Relaxed structures from a DFT study of isobutene adsorbed on hydroxylated α-Al2O3(0001), with 15.3 bridging OH per nm²

They can include metastable forms and reference structures, such as a clean host or a free molecule. Learned potentials proposed many of the starting structures, and made any amorphous part.

The free adsorbate (C4H8), relaxed in r2SCAN+rVV10:
12
C4H8
C 0.271 1.378 -0.655
C 0.038 0.195 -0.092
C 1.142 -0.748 0.276
C -1.346 -0.286 0.216
H -0.539 2.048 -0.915
H 1.279 1.711 -0.872
H 1.119 -0.971 1.346
H 1.022 -1.705 -0.241
H 2.122 -0.342 0.028
H -2.103 0.441 -0.074
H -1.553 -1.228 -0.302
H -1.455 -0.493 1.285

A slab (Al49C4H29O84), relaxed in r2SCAN+rVV10 with the first 35 atoms held:
166
Lattice="12.5758 0 0 -6.2879 10.891 0 0 0 28" pbc="T T F"
Al 0.001 0 5
Al 8.085 1.556 5
Al 3.594 3.112 5
Al -0.897 4.668 5
Al 7.187 6.224 5
Al 2.696 7.78 5
Al -1.796 9.335 5
O 11.002 0.59 5.137
O 1.299 1.069 5.137
O 3.871 1.453 5.137
O 6.511 2.146 5.137
O 9.383 2.625 5.137
O -0.621 3.009 5.137
O 2.019 3.702 5.137
O 4.892 4.181 5.137
O 7.464 4.565 5.137
O -2.472 5.258 5.137
O 0.401 5.737 5.137
O 2.972 6.121 5.137
O 5.612 6.814 5.137
O -4.091 7.293 5.137
O -1.519 7.677 5.137
O 1.121 8.369 5.137
O 3.994 8.848 5.137
O 6.565 9.233 5.137
O -3.37 9.925 5.137
O -0.498 10.404 5.137
O 2.074 10.789 5.137
Al 5.391 1.038 6.002
Al 0.899 2.594 6.002
Al 8.984 4.149 6.002
Al 4.492 5.705 6.002
Al 0.001 7.261 6.002
Al -4.49 8.817 6.002
Al 3.594 10.373 6.002
Al 2.696 0.519 6.281
Al 10.78 2.075 6.281
Al 6.288 3.631 6.281
Al 1.797 5.187 6.281
Al -2.694 6.743 6.281
Al 5.39 8.298 6.281
Al 0.899 9.854 6.281
O 4.275 0.066 7.28
O 6.789 0.559 7.278
O 9.598 0.933 7.279
O -0.217 1.622 7.28
O 2.297 2.115 7.278
O 5.106 2.489 7.279
O 7.868 3.177 7.281
O 10.382 3.671 7.279
O 0.615 4.045 7.279
O 3.377 4.733 7.281
O 5.89 5.226 7.279
O 8.699 5.6 7.279
O -1.114 6.289 7.28
O 1.399 6.783 7.279
O 4.208 7.156 7.279
O 6.97 7.844 7.28
O -3.092 8.338 7.277
O -0.283 8.712 7.279
O 2.478 9.401 7.281
O 4.992 9.895 7.278
O -4.775 10.267 7.278
Al 0.002 -0.001 8.15
Al 8.085 1.555 8.15
Al 3.594 3.11 8.153
Al -0.897 4.667 8.15
Al 7.187 6.222 8.151
Al 2.697 7.778 8.151
Al -1.796 9.334 8.151
Al 5.386 1.038 8.612
Al 0.896 2.594 8.611
Al 8.98 4.151 8.611
Al 4.489 5.704 8.612
Al -0.002 7.263 8.611
Al -4.494 8.817 8.611
Al 3.591 10.373 8.611
O 8.361 0.121 9.465
O 11.184 0.477 9.471
O 1.109 0.962 9.46
O 3.867 1.677 9.463
O 6.694 2.034 9.468
O 9.197 2.521 9.466
O -0.622 3.233 9.465
O 2.202 3.591 9.468
O 4.704 4.076 9.469
O 7.461 4.788 9.465
O -2.289 5.146 9.468
O 0.214 5.633 9.466
O 2.971 6.344 9.464
O 5.796 6.701 9.469
O 8.298 7.188 9.467
O -1.521 7.9 9.464
O 1.305 8.257 9.469
O 3.806 8.744 9.466
O 6.562 9.454 9.461
O -3.186 9.811 9.465
O -0.683 10.299 9.464
Al 2.693 0.514 10.389
Al 10.781 2.073 10.385
Al 6.287 3.629 10.388
Al 1.799 5.184 10.386
Al -2.694 6.743 10.386
Al 5.39 8.297 10.384
Al 0.899 9.853 10.387
Al 12.558 0.016 10.721
Al 8.062 1.576 10.721
Al 3.569 3.126 10.727
Al -0.921 4.69 10.72
Al 7.164 6.245 10.723
Al 2.673 7.8 10.722
Al -1.818 9.357 10.721
O 6.941 0.443 11.612
H 4.813 0.609 11.649
O 9.604 1.103 11.575
O -0.418 1.545 11.623
O 2.431 2 11.592
H 0.345 2.151 11.623
O 5.112 2.652 11.568
O 7.662 3.097 11.629
O -2.045 3.556 11.611
H 8.413 3.715 11.648
O 0.618 4.217 11.575
O 3.169 4.65 11.632
O 6.04 5.111 11.612
O 8.705 5.767 11.569
O -1.321 6.21 11.629
O 1.551 6.666 11.613
H -0.569 6.827 11.649
O 4.214 7.323 11.569
O 6.764 7.767 11.63
O -2.941 8.223 11.612
H 7.515 8.385 11.649
O -0.277 8.878 11.568
O 2.273 9.321 11.63
O 5.144 9.777 11.613
O -4.768 10.436 11.567
O -2.22 10.877 11.621
H 3.925 5.263 11.652
H 3.026 9.934 11.654
H 7.343 0.154 12.434
H -1.643 3.275 12.436
H 6.437 4.823 12.437
H 1.959 6.38 12.434
H -2.536 7.934 12.433
H 5.559 9.478 12.426
H 9.744 1.401 12.474
H 2.735 1.707 12.456
H 5.278 2.905 12.476
H 0.779 4.518 12.469
H 8.872 6.032 12.473
H 4.38 7.592 12.472
H -0.112 9.145 12.472
H -4.583 10.703 12.471
H 12.001 0.34 13.886
H 0.434 2.674 13.899
C 2.533 0.383 14.621
H 3.42 1.007 14.597
H -3.598 10.202 14.574
C 0.072 0.066 14.726
C 1.309 0.909 14.702
C 1.071 2.387 14.741
H 1.999 2.956 14.684
H 6.594 9.892 14.668
H 12.078 0.244 15.643
H 0.542 2.668 15.657

A slab (Al49C4H29O84), relaxed in r2SCAN+rVV10 with the first 35 atoms held:
166
Lattice="12.5758 0 0 -6.2879 10.891 0 0 0 28" pbc="T T F"
Al 0.001 0 5
Al 8.085 1.556 5
Al 3.594 3.112 5
Al -0.897 4.668 5
Al 7.187 6.224 5
Al 2.696 7.78 5
Al -1.796 9.335 5
O 11.002 0.59 5.137
O 1.299 1.069 5.137
O 3.871 1.453 5.137
O 6.511 2.146 5.137
O 9.383 2.625 5.137
O -0.621 3.009 5.137
O 2.019 3.702 5.137
O 4.892 4.181 5.137
O 7.464 4.565 5.137
O -2.472 5.258 5.137
O 0.401 5.737 5.137
O 2.972 6.121 5.137
O 5.612 6.814 5.137
O -4.091 7.293 5.137
O -1.519 7.677 5.137
O 1.121 8.369 5.137
O 3.994 8.848 5.137
O 6.565 9.233 5.137
O -3.37 9.925 5.137
O -0.498 10.404 5.137
O 2.074 10.789 5.137
Al 5.391 1.038 6.002
Al 0.899 2.594 6.002
Al 8.984 4.149 6.002
Al 4.492 5.705 6.002
Al 0.001 7.261 6.002
Al -4.49 8.817 6.002
Al 3.594 10.373 6.002
Al 2.696 0.519 6.281
Al 10.78 2.075 6.281
Al 6.289 3.631 6.281
Al 1.797 5.187 6.281
Al -2.694 6.743 6.281
Al 5.39 8.299 6.281
Al 0.899 9.854 6.281
O 4.274 0.066 7.28
O 6.789 0.559 7.277
O 9.598 0.933 7.279
O -0.216 1.621 7.281
O 2.297 2.115 7.278
O 5.106 2.489 7.278
O 7.869 3.178 7.28
O 10.382 3.671 7.279
O 0.615 4.045 7.279
O 3.377 4.733 7.28
O 5.891 5.227 7.278
O 8.7 5.601 7.279
O -1.115 6.288 7.281
O 1.399 6.782 7.278
O 4.208 7.156 7.279
O 6.97 7.845 7.281
O -3.092 8.338 7.278
O -0.283 8.711 7.278
O 2.478 9.4 7.28
O 4.992 9.894 7.278
O -4.775 10.268 7.279
Al 3.595 3.11 8.15
Al 2.696 7.778 8.15
Al 8.085 1.555 8.151
Al -0.897 4.666 8.151
Al 7.188 6.222 8.151
Al -1.795 9.335 8.151
Al -6.287 10.889 8.151
Al 5.388 1.038 8.611
Al 0.895 2.594 8.611
Al 8.981 4.15 8.612
Al 4.49 5.706 8.611
Al -0.003 7.262 8.611
Al -4.493 8.818 8.611
Al 3.589 10.374 8.611
O 8.358 0.121 9.463
O 11.185 0.477 9.47
O 1.112 0.964 9.466
O 3.869 1.677 9.464
O 6.694 2.037 9.464
O 9.197 2.521 9.467
O -0.623 3.233 9.464
O 2.203 3.59 9.467
O 4.705 4.077 9.466
O 7.462 4.788 9.464
O -2.288 5.146 9.47
O 0.213 5.632 9.465
O 2.971 6.344 9.462
O 5.797 6.701 9.468
O 8.298 7.188 9.467
O -1.521 7.899 9.464
O 1.304 8.255 9.469
O 3.808 8.743 9.465
O 6.563 9.456 9.464
O -3.188 9.812 9.468
O -0.687 10.297 9.46
Al 2.697 0.516 10.385
Al 10.78 2.074 10.387
Al 6.289 3.628 10.386
Al 1.797 5.186 10.382
Al -2.693 6.742 10.387
Al 5.392 8.297 10.384
Al 0.895 9.851 10.392
Al 12.553 0.021 10.723
Al 8.062 1.572 10.723
Al 3.57 3.132 10.72
Al -0.92 4.69 10.723
Al 7.165 6.243 10.722
Al 2.674 7.8 10.72
Al -1.816 9.354 10.723
O 6.921 0.449 11.583
H 4.825 0.598 11.642
O 9.605 1.099 11.568
O -0.422 1.542 11.629
O 2.446 1.999 11.61
H 0.332 2.156 11.648
O 5.109 2.66 11.573
O 7.662 3.094 11.632
O -2.043 3.555 11.612
O 0.622 4.211 11.567
O 3.17 4.654 11.628
O 6.043 5.11 11.613
H 3.924 5.268 11.645
O 8.706 5.767 11.569
O -1.319 6.211 11.631
O 1.552 6.665 11.61
O 4.216 7.321 11.566
O 6.764 7.765 11.629
O -2.941 8.222 11.613
H 7.518 8.378 11.649
O -0.279 8.886 11.578
O 2.277 9.323 11.619
O 5.144 9.777 11.615
H 3.022 9.948 11.628
O -4.769 10.434 11.568
O -2.22 10.878 11.626
H 8.416 3.708 11.651
H -0.569 6.83 11.657
H 2.85 1.709 12.432
H -1.642 3.266 12.435
H 6.451 4.821 12.433
H 1.954 6.356 12.425
H -2.53 7.933 12.431
H 5.557 9.483 12.431
H 7.194 0.182 12.464
H 9.758 1.371 12.472
H 5.264 2.95 12.471
H 0.791 4.468 12.472
H 8.873 6.034 12.472
H 4.397 7.573 12.471
H -0.136 9.203 12.475
H -4.6 10.697 12.472
H 2.031 8.105 13.91
H 2.895 10.494 13.972
H 5.801 0.353 14.55
H -1.063 9.49 14.607
C -0.236 10.192 14.623
H 8.146 0.882 14.654
C 1.03 9.78 14.727
H 0.531 7.681 14.754
C 1.405 8.332 14.778
C 2.182 10.737 14.767
H 1.989 8.111 15.676
H 2.723 10.647 15.714

A slab (Al49C4H29O84), relaxed in r2SCAN+rVV10 with the first 35 atoms held:
166
Lattice="12.5758 0 0 -6.2879 10.891 0 0 0 28" pbc="T T F"
Al 0.001 0 5
Al 8.085 1.556 5
Al 3.594 3.112 5
Al -0.897 4.668 5
Al 7.187 6.224 5
Al 2.696 7.78 5
Al -1.796 9.335 5
O 11.002 0.59 5.137
O 1.299 1.069 5.137
O 3.871 1.453 5.137
O 6.511 2.146 5.137
O 9.383 2.625 5.137
O -0.621 3.009 5.137
O 2.019 3.702 5.137
O 4.892 4.181 5.137
O 7.464 4.565 5.137
O -2.472 5.258 5.137
O 0.401 5.737 5.137
O 2.972 6.121 5.137
O 5.612 6.814 5.137
O -4.091 7.293 5.137
O -1.519 7.677 5.137
O 1.121 8.369 5.137
O 3.994 8.848 5.137
O 6.565 9.233 5.137
O -3.37 9.925 5.137
O -0.498 10.404 5.137
O 2.074 10.789 5.137
Al 5.391 1.038 6.002
Al 0.899 2.594 6.002
Al 8.984 4.149 6.002
Al 4.492 5.705 6.002
Al 0.001 7.261 6.002
Al -4.49 8.817 6.002
Al 3.594 10.373 6.002
Al 2.696 0.519 6.281
Al 10.78 2.075 6.281
Al 6.289 3.631 6.281
Al 1.797 5.187 6.281
Al -2.694 6.743 6.281
Al 5.391 8.299 6.281
Al 0.899 9.854 6.281
O 4.275 0.065 7.281
O 6.789 0.559 7.278
O 9.598 0.933 7.279
O -0.217 1.622 7.279
O 2.297 2.116 7.277
O 5.107 2.489 7.279
O 7.869 3.177 7.281
O 10.382 3.671 7.278
O 0.615 4.045 7.279
O 3.378 4.733 7.281
O 5.891 5.227 7.278
O 8.7 5.601 7.279
O -1.114 6.289 7.281
O 1.399 6.782 7.279
O 4.208 7.156 7.279
O 6.97 7.844 7.281
O -3.092 8.338 7.278
O -0.283 8.712 7.279
O 2.479 9.4 7.281
O 4.992 9.895 7.278
O -4.774 10.267 7.278
Al 0.002 0 8.151
Al 8.086 1.554 8.151
Al 3.594 3.11 8.152
Al -0.896 4.666 8.15
Al 7.187 6.222 8.151
Al 2.697 7.778 8.151
Al -1.795 9.334 8.151
Al 5.386 1.039 8.612
Al 0.897 2.594 8.611
Al 8.98 4.149 8.611
Al 4.489 5.705 8.612
Al -0.001 7.262 8.611
Al -4.494 8.818 8.611
Al 3.592 10.374 8.611
O 8.361 0.121 9.463
O 11.185 0.477 9.469
O 1.11 0.963 9.46
O 3.867 1.677 9.462
O 6.694 2.034 9.469
O 9.197 2.52 9.467
O -0.623 3.233 9.464
O 2.203 3.592 9.466
O 4.705 4.076 9.468
O 7.462 4.789 9.464
O -2.288 5.146 9.468
O 0.214 5.632 9.467
O 2.971 6.344 9.465
O 5.796 6.701 9.469
O 8.299 7.189 9.467
O -1.52 7.9 9.464
O 1.306 8.257 9.468
O 3.807 8.744 9.466
O 6.563 9.454 9.463
O -3.187 9.81 9.47
O -0.683 10.299 9.464
Al 2.693 0.517 10.389
Al 10.782 2.072 10.386
Al 6.289 3.629 10.388
Al 1.799 5.184 10.386
Al -2.693 6.742 10.382
Al 5.39 8.297 10.385
Al 0.901 9.853 10.385
Al 12.557 0.019 10.723
Al 8.063 1.577 10.722
Al 3.57 3.128 10.725
Al -0.92 4.687 10.722
Al 7.165 6.244 10.722
Al 2.674 7.799 10.722
Al -1.817 9.358 10.721
O 6.94 0.443 11.612
H 4.815 0.612 11.646
O 9.605 1.099 11.568
O -0.422 1.542 11.629
O 2.433 2.002 11.59
H 0.336 2.152 11.645
O 5.113 2.654 11.568
O 7.662 3.098 11.63
O -2.044 3.555 11.611
H 8.416 3.712 11.65
O 0.62 4.214 11.569
O 3.17 4.651 11.631
O 6.042 5.112 11.612
O 8.708 5.769 11.568
O -1.319 6.21 11.629
O 1.55 6.666 11.611
H -0.561 6.819 11.644
O 4.215 7.323 11.569
O 6.768 7.768 11.626
O -2.931 8.22 11.624
H 7.514 8.391 11.634
O -0.275 8.879 11.569
O 2.273 9.32 11.629
O 5.146 9.777 11.615
O -4.769 10.441 11.572
O -2.218 10.88 11.618
H 3.924 5.265 11.652
H 3.026 9.935 11.651
H 7.342 0.155 12.435
H -1.642 3.266 12.434
H 6.44 4.823 12.436
H 1.95 6.379 12.435
H -2.492 7.894 12.414
H 5.562 9.487 12.43
H 9.771 1.361 12.473
H 2.737 1.72 12.457
H 5.277 2.906 12.476
H 0.786 4.478 12.474
H 8.874 6.031 12.472
H 4.379 7.594 12.472
H -0.094 9.137 12.471
H -4.609 10.751 12.468
H -4.59 8.761 13.876
H -2.129 9.707 13.975
H 0.898 1.179 14.575
C 1.953 0.951 14.682
H 2.638 1.791 14.726
C -4.822 9.409 14.727
H 6.711 9.72 14.651
C -3.894 10.585 14.765
H 4.467 0.255 14.949
C -2.44 10.251 14.872
H -4.709 8.803 15.63
H -2.249 9.609 15.737

A slab (Al49C4H29O84), relaxed in r2SCAN+rVV10 with the first 35 atoms held:
166
Lattice="12.5758 0 0 -6.2879 10.891 0 0 0 28" pbc="T T F"
Al 0.001 0 5
Al 8.085 1.556 5
Al 3.594 3.112 5
Al -0.897 4.668 5
Al 7.187 6.224 5
Al 2.696 7.78 5
Al -1.796 9.335 5
O 11.002 0.59 5.137
O 1.299 1.069 5.137
O 3.871 1.453 5.137
O 6.511 2.146 5.137
O 9.383 2.625 5.137
O -0.621 3.009 5.137
O 2.019 3.702 5.137
O 4.892 4.181 5.137
O 7.464 4.565 5.137
O -2.472 5.258 5.137
O 0.401 5.737 5.137
O 2.972 6.121 5.137
O 5.612 6.814 5.137
O -4.091 7.293 5.137
O -1.519 7.677 5.137
O 1.121 8.369 5.137
O 3.994 8.848 5.137
O 6.565 9.233 5.137
O -3.37 9.925 5.137
O -0.498 10.404 5.137
O 2.074 10.789 5.137
Al 5.391 1.038 6.002
Al 0.899 2.594 6.002
Al 8.984 4.149 6.002
Al 4.492 5.705 6.002
Al 0.001 7.261 6.002
Al -4.49 8.817 6.002
Al 3.594 10.373 6.002
Al 2.695 0.519 6.281
Al 10.78 2.075 6.281
Al 6.289 3.631 6.281
Al 1.797 5.187 6.281
Al -2.694 6.742 6.281
Al 5.39 8.298 6.281
Al 0.899 9.854 6.281
O 4.275 0.065 7.281
O 6.789 0.559 7.278
O 9.598 0.932 7.28
O -0.217 1.62 7.28
O 2.297 2.114 7.277
O 5.106 2.488 7.279
O 7.868 3.177 7.281
O 10.381 3.67 7.278
O 0.614 4.043 7.277
O 3.377 4.732 7.28
O 5.89 5.227 7.278
O 8.699 5.6 7.279
O -1.116 6.289 7.279
O 1.399 6.783 7.278
O 4.208 7.156 7.279
O 6.97 7.845 7.281
O -3.092 8.338 7.279
O -0.283 8.712 7.279
O 2.478 9.4 7.281
O 4.992 9.893 7.279
O -4.775 10.268 7.279
Al 8.086 1.554 8.151
Al 3.594 3.11 8.15
Al -0.897 4.666 8.15
Al 7.187 6.222 8.151
Al 2.696 7.777 8.152
Al -1.795 9.334 8.15
Al -6.287 10.889 8.151
Al 5.387 1.039 8.611
Al 0.895 2.593 8.611
Al 8.98 4.149 8.611
Al 4.488 5.705 8.611
Al -0.003 7.26 8.611
Al -4.495 8.817 8.612
Al 3.59 10.371 8.612
O 8.36 0.119 9.466
O 11.185 0.476 9.469
O 1.111 0.964 9.466
O 3.869 1.676 9.464
O 6.694 2.032 9.469
O 9.196 2.519 9.466
O -0.625 3.23 9.461
O 2.203 3.587 9.465
O 4.706 4.075 9.465
O 7.462 4.788 9.464
O -2.29 5.144 9.468
O 0.21 5.628 9.457
O 2.969 6.343 9.46
O 5.796 6.701 9.469
O 8.299 7.188 9.467
O -1.519 7.901 9.466
O 1.302 8.257 9.471
O 3.805 8.742 9.469
O 6.563 9.455 9.465
O -3.187 9.813 9.468
O -0.684 10.301 9.467
Al 2.695 0.518 10.386
Al 10.78 2.073 10.386
Al 6.289 3.629 10.386
Al 1.792 5.181 10.384
Al -2.693 6.739 10.386
Al 5.389 8.296 10.388
Al 0.899 9.851 10.387
Al 12.553 0.02 10.723
Al 8.063 1.576 10.722
Al 3.571 3.134 10.722
Al -0.918 4.684 10.722
Al 7.164 6.243 10.722
Al 2.67 7.791 10.725
Al -1.821 9.356 10.72
O 6.944 0.441 11.617
H 4.817 0.606 11.648
O 9.604 1.098 11.569
O -0.423 1.542 11.629
O 2.446 2 11.609
O 5.112 2.653 11.568
O 7.662 3.097 11.629
O -2.044 3.553 11.612
O 0.621 4.213 11.566
O 3.171 4.655 11.623
O 6.042 5.109 11.612
H 3.919 5.275 11.644
O 8.706 5.767 11.569
O -1.32 6.209 11.623
O 1.534 6.662 11.59
H -0.559 6.814 11.641
O 4.213 7.319 11.568
O 6.763 7.764 11.63
O -2.943 8.222 11.611
O -0.283 8.889 11.585
O 2.272 9.314 11.636
O 5.14 9.777 11.612
O -4.769 10.434 11.569
O -2.22 10.877 11.629
H 0.328 2.161 11.651
H 8.416 3.711 11.65
H 7.516 8.379 11.65
H 3.03 9.925 11.652
H 7.365 0.156 12.432
H 2.841 1.716 12.437
H -1.635 3.265 12.432
H 6.445 4.82 12.434
H 1.87 6.341 12.43
H -2.541 7.935 12.434
H 5.539 9.488 12.436
H 9.773 1.365 12.472
H 5.28 2.917 12.472
H 0.787 4.487 12.473
H 8.87 6.035 12.473
H 4.373 7.572 12.476
H -0.149 9.24 12.466
H -4.603 10.698 12.473
H -0.381 7.415 13.967
H 2.167 7.871 13.985
H 2.287 4.387 14.599
H 3.239 6.588 14.602
H 0.453 4.153 14.725
C 1.302 4.829 14.692
C 1.134 6.151 14.765
C -0.219 6.785 14.846
C 2.292 7.106 14.76
H -1.015 6.042 14.878
H -0.294 7.429 15.728
H 2.345 7.637 15.716
